Relaxed structures from a DFT study of the aqueous cleavage of the Si-N bond of Si(NH2)3-NHSi(CH3)3 (a cluster model of SiCN) by H3PO4; 3 further explicit waters

They can include metastable forms and fragments. Learned potentials proposed many of the starting structures.

The reactants' complex (3 C, 25 H, 4 N, 7 O, 1 P and 2 Si atoms, singlet), relaxed in B3LYP-D4 in a continuum of water:
42
pbc="F F F"
C 1.034 2.216 -3.257
Si 1.525 1.045 -1.884
C 2.451 -0.412 -2.604
C 2.569 1.928 -0.611
N 0.095 0.485 -1.028
Si -1.165 -0.544 -1.459
N -1.186 -2.044 -0.602
N -2.688 0.226 -0.743
N -1.306 -0.708 -3.132
O -2.475 0.122 2.016
P -1.139 -0.237 2.623
O -0.098 0.808 2
O -1.037 -0.276 4.119
O -0.673 -1.67 2.086
O 2.37 0.413 2.853
O -4.218 -1.974 1.549
O 1.411 -0.511 5.223
H 0.486 3.084 -2.856
H 0.388 1.719 -3.999
H 1.926 2.59 -3.787
H 3.358 -0.077 -3.133
H 1.825 -0.964 -3.323
H 2.757 -1.114 -1.81
H 2.012 2.761 -0.15
H 3.477 2.344 -1.078
H 2.882 1.24 0.19
H 0.095 0.739 -0.033
H -0.432 -2.69 -0.847
H -2.065 -2.568 -0.608
H -3.543 -0.3 -0.966
H -2.832 1.18 -1.095
H -1.79 -1.499 -3.551
H -1.233 0.078 -3.773
H -2.635 0.279 0.309
H 0.854 0.685 2.306
H -0.853 -1.812 1.103
H 2.863 1.237 2.99
H 2.162 0.074 3.762
H -3.586 -1.242 1.748
H -3.658 -2.683 1.199
H 0.484 -0.476 4.863
H 1.585 -1.45 5.387

The products' complex (3 C, 25 H, 4 N, 7 O, 1 P and 2 Si atoms, singlet), relaxed in B3LYP-D4 in a continuum of water:
42
pbc="F F F"
C 1.84 2.857 1.623
Si 1.035 2.485 -0.008
C 2.197 1.732 -1.246
C 0.051 3.902 -0.691
N -0.199 1.177 0.329
Si 0.34 -2.638 -0.321
N -0.371 -3.57 1.221
N 1.004 -1.672 -1.898
N 1.143 -1.503 0.705
O -1.319 -0.062 -1.803
P -2.222 -1.189 -1.282
O -2.946 -0.781 0.009
O -1.22 -2.396 -0.844
O -3.141 -1.774 -2.328
O -2.981 1.625 1.178
O -2.014 -1.489 2.4
O 1.015 -4.082 -0.81
H 2.328 1.959 2.035
H 1.101 3.219 2.356
H 2.609 3.638 1.499
H 2.977 2.459 -1.524
H 2.694 0.84 -0.834
H 1.66 1.439 -2.162
H 0.716 4.746 -0.938
H -0.481 3.606 -1.609
H -0.692 4.256 0.043
H -0.641 0.799 -0.562
H -0.998 1.483 0.909
H -0.953 -2.922 1.787
H 0.909 -2.217 -2.76
H 0.39 -0.844 -2.018
H 1.979 -1.024 0.376
H 1.235 -1.694 1.701
H 1.977 -1.356 -1.854
H 0.346 -3.969 1.834
H 0.215 0.328 0.76
H -3.337 2.29 0.571
H -3.022 0.764 0.676
H -2.352 -1.211 1.501
H -1.423 -0.772 2.673
H -0.978 -4.343 0.936
H 1.53 -4.1 -1.628

An intermediate (3 C, 25 H, 4 N, 7 O, 1 P and 2 Si atoms, singlet), relaxed in B3LYP-D4 in a continuum of water:
42
pbc="F F F"
C -1.955 -1.668 2.087
Si -1.15 -0.01 1.861
C 0.096 0.36 3.188
C -2.366 1.373 1.625
N -0.144 -0.109 0.327
Si -0.848 -0.441 -1.34
N -0.623 -2.375 -1.048
N -2.506 -0.698 -1.603
N -1.115 1.486 -1.588
O 3.716 2.204 -0.109
P 2.472 2.204 -0.96
O 2.426 1.066 -1.996
O 2.579 3.6 -1.823
O 1.158 2.28 -0.176
O 3.716 -1.162 -1.306
O 1.885 -2.132 0.43
O 0.37 -0.479 -2.443
H -2.679 -1.883 1.286
H -1.204 -2.473 2.109
H -2.498 -1.684 3.047
H -0.403 0.442 4.168
H 0.615 1.311 2.987
H 0.851 -0.44 3.255
H -3.092 1.148 0.828
H -1.852 2.316 1.379
H -2.928 1.528 2.561
H 1.83 3.719 -2.429
H 0.606 -0.815 0.496
H -1.324 -2.811 -0.441
H -3.164 0.041 -1.835
H -0.298 2.012 -1.212
H 0.398 0.796 0.249
H -1.194 1.71 -2.585
H -2.951 -1.61 -1.596
H -0.667 -2.869 -1.944
H -1.949 1.872 -1.136
H 4.568 -0.911 -0.919
H 3.283 -0.298 -1.567
H 2.626 -1.799 -0.143
H 2.285 -2.387 1.274
H 0.298 -2.588 -0.637
H 1.128 0.175 -2.322

An intermediate (3 C, 25 H, 4 N, 7 O, 1 P and 2 Si atoms, singlet), relaxed in B3LYP-D4 in a continuum of water:
42
pbc="F F F"
C -0.639 3.576 -1.991
Si -0.861 1.801 -1.415
C -2.575 1.642 -0.664
C -0.747 0.675 -2.914
N 0.415 1.502 -0.281
Si 0.821 0.068 0.674
N 2.517 0.973 1.26
N 1.897 -0.735 -0.795
N 1.47 -1.469 1.729
O -2.034 -2.461 -1.141
P -1.361 -2.17 0.165
O -2.531 -1.856 1.222
O -0.527 -0.846 0.061
O -0.472 -3.265 0.738
O -1.457 -1.13 3.556
O 1.688 -3.72 -0.818
O 0.069 0.564 2.181
H 0.344 3.722 -2.47
H -0.711 4.282 -1.146
H -1.416 3.851 -2.724
H -2.673 2.294 0.221
H -3.347 1.944 -1.392
H -2.788 0.61 -0.35
H -0.867 -0.383 -2.639
H 0.229 0.791 -3.417
H -1.533 0.924 -3.648
H 0.962 2.337 -0.088
H -0.476 1.347 2.022
H 3.195 0.386 1.756
H 2.894 -0.5 -0.8
H 1.52 -0.374 -1.674
H 2.423 -1.78 1.522
H 1.436 -1.269 2.732
H 1.84 -1.767 -0.853
H 2.274 1.728 1.908
H 0.848 -2.282 1.556
H -2.191 -1.62 2.133
H -2.054 -0.629 4.132
H 1.402 -4.077 -1.671
H 0.857 -3.644 -0.278
H 3.029 1.409 0.486
H -0.872 -0.449 3.118

An intermediate (3 C, 25 H, 4 N, 7 O, 1 P and 2 Si atoms, singlet), relaxed in B3LYP-D4 in a continuum of water:
42
pbc="F F F"
C 0.444 2.996 0.984
Si 0.329 1.207 1.522
C -0.954 1.029 2.869
C 2.002 0.618 2.111
N -0.123 0.174 0.168
Si -1.596 0.248 -0.756
N -1.799 -0.961 -1.995
N -2.524 -0.976 0.532
N -0.849 1.457 -2.101
O 2.306 -0.563 -1.534
P 1.78 -1.095 -2.961
O 0.639 -2.166 -2.587
O 2.861 -1.844 -3.677
O 1.159 0.106 -3.623
O 2.895 -2.496 0.188
O 0.316 -2.465 1.061
O -2.683 1.463 -0.4
H 0.769 3.64 1.818
H 1.173 3.11 0.164
H -0.53 3.368 0.626
H -0.666 1.634 3.745
H -1.945 1.379 2.538
H -1.047 -0.019 3.2
H 2.737 0.646 1.291
H 1.953 -0.416 2.488
H 2.375 1.263 2.924
H 0.693 0.068 -0.45
H -2.425 -1.748 -1.829
H -1.936 -0.641 -2.953
H -3.502 -1.16 0.282
H -2.055 -1.887 0.583
H -0.466 2.301 -1.667
H -1.556 1.779 -2.771
H 2.601 -1.288 -0.908
H -0.235 -1.75 -2.318
H -0.082 1.021 -2.658
H 3.478 -2.188 0.898
H 1.992 -2.55 0.596
H 0.135 -1.52 0.798
H 0.221 -2.478 2.025
H -2.534 -0.615 1.491
H -3.35 1.321 0.284

An intermediate (3 C, 25 H, 4 N, 7 O, 1 P and 2 Si atoms, singlet), relaxed in B3LYP-D4 in a continuum of water:
42
pbc="F F F"
C -0.015 -1.832 2.633
Si -1.077 -0.579 1.739
C -2.681 -1.35 1.179
C -1.408 0.871 2.876
N -0.148 -0.052 0.33
Si -0.709 1.131 -0.836
N 0.288 2.584 0.047
N -2.169 1.999 -0.645
N 0.333 1.244 -2.254
O -0.383 -2.066 -2.797
P 1.031 -2.27 -2.277
O 1.867 -0.935 -2.605
O 1.796 -3.449 -2.77
O 0.973 -2.323 -0.681
O 4.083 -0.392 -1.044
O 2.664 1.091 0.774
O -1.729 -0.228 -1.737
H -0.498 -2.145 3.573
H 0.154 -2.731 2.019
H 0.969 -1.403 2.885
H -2.499 -2.183 0.481
H -3.226 -1.748 2.051
H -3.331 -0.618 0.677
H -2.022 1.638 2.379
H -0.461 1.343 3.188
H -1.939 0.545 3.787
H 0.496 -1.512 -0.296
H 1.27 2.308 0.214
H 0.292 3.464 -0.479
H -2.234 2.877 -0.141
H -3.085 1.607 -0.84
H 0.946 2.057 -2.312
H -0.158 1.169 -3.146
H 4.417 -1.223 -0.674
H 1.319 -0.077 -2.456
H -1.195 -1.011 -2.176
H 3.339 -0.657 -1.633
H 3.19 1.216 1.577
H 0.794 0.213 0.647
H 3.228 0.552 0.166
H -0.104 2.796 0.97
H -2.377 0.076 -2.393

An intermediate (3 C, 25 H, 4 N, 7 O, 1 P and 2 Si atoms, singlet), relaxed in B3LYP-D4 in a continuum of water:
42
pbc="F F F"
C -0.261 -2.953 -1.037
Si 0.381 -2.044 0.449
C -0.489 -2.48 2.03
C 2.227 -2.192 0.613
N 0.101 -0.244 0.17
Si -1.595 0.459 -0.182
N -1.621 0.992 1.756
N -2.936 -0.55 0.127
N -1.522 2.162 -0.582
O 0.224 1.301 -3.459
P 1.465 1.844 -2.602
O 2.451 2.467 -3.533
O 1.947 0.721 -1.702
O 0.85 3.003 -1.676
O 0.809 2.635 2.055
O 2.926 1.479 0.716
O -1.474 0.056 -1.877
H 0.177 -2.556 -1.966
H -1.358 -2.909 -1.111
H 0.027 -4.015 -0.956
H -0.148 -1.833 2.855
H -0.26 -3.524 2.302
H -1.581 -2.38 1.935
H 2.738 -1.85 -0.301
H 2.596 -1.594 1.462
H 2.506 -3.243 0.79
H 0.533 0.23 0.971
H 2.622 1.202 -0.188
H -1.575 0.199 2.403
H -3.407 -1.063 -0.611
H 0.024 2.705 -1.173
H 0.727 0.041 -0.623
H -1.992 2.403 -1.455
H -3.381 -0.678 1.031
H -2.479 1.5 1.989
H -1.785 2.848 0.123
H -1.558 -0.877 -2.115
H 1.568 2.233 1.563
H 3.181 0.654 1.155
H -0.44 0.788 -2.901
H -0.825 1.614 1.987
H 0.609 3.449 1.57

An intermediate (3 C, 25 H, 4 N, 7 O, 1 P and 2 Si atoms, singlet), relaxed in B3LYP-D4 in a continuum of water:
42
pbc="F F F"
C 1.808 2.131 -2.333
Si 0.535 0.879 -2.891
C -0.44 1.547 -4.338
C 1.394 -0.705 -3.401
N -0.66 0.604 -1.626
Si -0.672 0.166 0.021
N 1.111 -0.593 0.028
N -2.523 0.741 0.283
N -1.279 -1.566 0.387
O -1.06 -1.902 3.059
P 0.404 -1.836 3.508
O 0.738 -0.599 4.333
O 1.372 -2.059 2.354
O 0.515 -3.132 4.511
O 1.874 1.252 2.82
O -3.002 -0.058 3.056
O -0.317 1.134 1.299
H 1.325 3.085 -2.064
H 2.529 2.328 -3.144
H 2.381 1.784 -1.457
H -0.972 2.474 -4.068
H 0.231 1.774 -5.182
H -1.185 0.813 -4.686
H 2.131 -1.063 -2.663
H 1.944 -0.529 -4.341
H 0.666 -1.512 -3.582
H 1.514 0.544 3.435
H -1.57 0.93 -1.954
H 1.287 -1.264 -0.726
H -3.214 0.34 -0.36
H -2.597 1.759 0.191
H -1.215 -1.765 1.437
H -2.253 -1.733 0.116
H -2.822 0.513 1.253
H 1.848 0.115 -0.036
H -0.732 -2.298 -0.08
H 2.689 0.88 2.453
H 0.569 1.155 1.749
H -2.768 0.687 3.629
H -2.25 -0.703 3.152
H 1.278 -1.116 0.929
H 1.388 -3.202 4.929

An intermediate (3 C, 25 H, 4 N, 7 O, 1 P and 2 Si atoms, singlet), relaxed in B3LYP-D4 in a continuum of water:
42
pbc="F F F"
C -2.91 -0.33 2.752
Si -1.869 0.177 1.289
C -2.496 -0.629 -0.261
C -1.687 2.023 1.244
N -0.219 -0.549 1.682
Si 1.382 -0.376 0.574
N 3.023 -0.285 -0.45
N 0.932 -2.003 -0.396
N 1.826 1.327 1.413
O -0.526 1.845 -2.437
P 0.787 1.638 -1.692
O 1.252 2.856 -0.898
O 0.488 0.476 -0.612
O 1.901 1.085 -2.601
O -1.357 -0.255 -3.867
O 1.149 -1.429 -3.271
O 2.304 -1.254 1.736
H -2.504 0.08 3.692
H -3.938 0.049 2.634
H -2.961 -1.427 2.849
H -1.934 -0.307 -1.145
H -2.426 -1.727 -0.177
H -3.559 -0.372 -0.402
H -1.154 2.373 0.352
H -2.688 2.485 1.26
H -1.144 2.375 2.137
H 0.02 -0.213 2.625
H -0.37 -1.553 1.848
H 3.412 -1.214 -0.639
H -0.037 -2.307 -0.265
H 1.032 -1.868 -1.423
H 1.216 1.584 2.194
H 2.778 1.351 1.789
H 1.517 -2.798 -0.122
H 2.855 0.184 -1.367
H -2.13 -0.617 -3.409
H -1.08 0.538 -3.32
H 1.728 2.086 0.703
H 1.511 -0.52 -3.087
H 0.223 -1.225 -3.526
H 3.77 0.227 0.027
H 1.881 -1.501 2.568

An intermediate (3 C, 25 H, 4 N, 7 O, 1 P and 2 Si atoms, singlet), relaxed in B3LYP-D4 in a continuum of water:
42
pbc="F F F"
C -3.188 -0.784 2.614
Si -2.173 -0.119 1.194
C -2.903 -0.668 -0.424
C -1.942 1.715 1.391
N -0.549 -0.94 1.382
Si 1.075 -0.628 0.277
N 2.637 -0.521 -0.898
N 0.423 -2.042 -0.931
N 1.661 0.733 1.319
O -1.111 1.729 -2.503
P 0.246 1.507 -1.909
O 0.682 2.904 -1.237
O 0.154 0.477 -0.728
O 1.351 1.073 -2.861
O 3.045 2.617 -0.02
O 1.056 -1.441 -3.769
O 1.883 -1.904 1.146
H -2.734 -0.526 3.585
H -4.204 -0.356 2.59
H -3.281 -1.881 2.559
H -2.331 -0.297 -1.285
H -2.944 -1.769 -0.472
H -3.937 -0.294 -0.505
H -1.415 2.167 0.541
H -2.93 2.194 1.487
H -1.375 1.934 2.311
H -0.226 -0.753 2.339
H -0.714 -1.954 1.398
H 2.956 -1.435 -1.231
H -0.594 -2.147 -0.907
H 0.648 -1.867 -1.927
H 0.918 1.379 1.586
H 2.127 0.455 2.183
H 0.814 -2.957 -0.689
H 2.452 0.069 -1.728
H 2.613 1.889 0.55
H 3.258 3.336 0.593
H 1.591 2.881 -0.82
H 1.136 -0.479 -3.527
H 0.271 -1.495 -4.333
H 3.426 -0.11 -0.394
H 2.129 -1.687 2.054
